Relaxed structures from a DFT study of gaseous TiI3; name: titanium triiodide

They can include metastable forms and fragments. An ion may have rearranged or come apart. Learned potentials proposed many of the starting structures.

The cation of TiI3 (3 I and 1 Ti atoms, charge +1, singlet), relaxed in ωB97X-D3(BJ):
4
pbc="F F F"
Ti 0.221 -0.471 -0.182
I -2.162 -0.84 0.112
I 1.296 0.075 1.927
I 0.645 1.236 -1.857

The anion of TiI3 (3 I and 1 Ti atoms, charge -1, triplet), relaxed in ωB97X-D3(BJ):
4
pbc="F F F"
Ti 0.042 -0.005 0.062
I -2.45 -0.987 -0.087
I 1.541 -0.102 2.267
I 0.867 1.094 -2.241
